Relaxed surfaces of SbPO4 (P21/c)

Miller indices refer to the conventional cell with roughly a = 6.7 Å, b = 6.8 Å, c = 9.5 Å, beta = 130.4°. A slab's termination, or an adsorbate's site, needn't be the most stable one. Unless it was free, the lattice is the bulk crystal's, which may come from another functional.

A (100) slab (48 O, 12 P and 12 Sb atoms), relaxed in r2SCAN+rVV10:
72
Lattice="6.715 0 0 0 9.4848 0 0 0 27.6642" pbc="T T F"
Sb 1.566 1.475 7.17
O 6.158 1.573 7.232
Sb 1.791 6.217 7.17
O 3.914 6.316 7.232
O 3.688 1.635 7.555
O 6.385 6.378 7.555
O 1.489 3.332 7.896
O 1.869 8.075 7.896
P 5.009 1.232 8.176
P 5.063 5.974 8.176
O 5.035 4.45 8.49
O 5.037 9.193 8.49
O 1.428 0.71 9.014
O 1.929 5.452 9.014
P 1.696 3.941 9.32
P 1.661 8.683 9.32
O 5.221 1.881 9.586
O 4.851 6.623 9.586
O 2.892 3.347 10.04
O 0.466 8.089 10.04
O 0.488 3.757 10.218
O 2.869 8.499 10.218
Sb 5.03 3.701 10.372
Sb 5.042 8.443 10.372
Sb 1.734 1.836 12.198
Sb 1.623 6.578 12.198
O 3.895 1.854 12.315
O 6.178 6.596 12.315
O 6.309 2.146 12.598
O 3.764 6.889 12.598
O 1.908 3.662 12.99
O 1.45 8.404 12.99
P 5.06 1.611 13.272
P 5.013 6.353 13.272
O 5.185 0.094 13.582
O 4.888 4.836 13.582
O 1.827 1.071 14.083
O 1.53 5.813 14.083
P 1.655 4.296 14.392
P 1.702 9.038 14.392
O 4.807 2.245 14.674
O 5.265 6.987 14.674
O 0.406 3.76 15.066
O 2.951 8.503 15.066
O 2.82 4.053 15.349
O 0.537 8.795 15.349
Sb 4.981 4.071 15.466
Sb 5.092 8.813 15.466
Sb 1.685 2.206 17.292
Sb 1.673 6.948 17.292
O 6.227 2.15 17.446
O 3.846 6.892 17.446
O 3.823 2.559 17.624
O 6.249 7.302 17.624
O 1.494 4.026 18.079
O 1.864 8.768 18.079
P 5.019 1.966 18.344
P 5.054 6.708 18.344
O 4.786 0.454 18.65
O 5.287 5.197 18.65
O 1.68 1.456 19.174
O 1.678 6.199 19.174
P 1.706 4.675 19.488
P 1.652 9.417 19.488
O 5.226 2.574 19.768
O 4.846 7.317 19.768
O 3.027 4.271 20.11
O 0.33 9.014 20.11
O 0.557 4.333 20.432
O 2.801 9.076 20.432
Sb 5.149 4.432 20.494
Sb 4.924 9.174 20.494
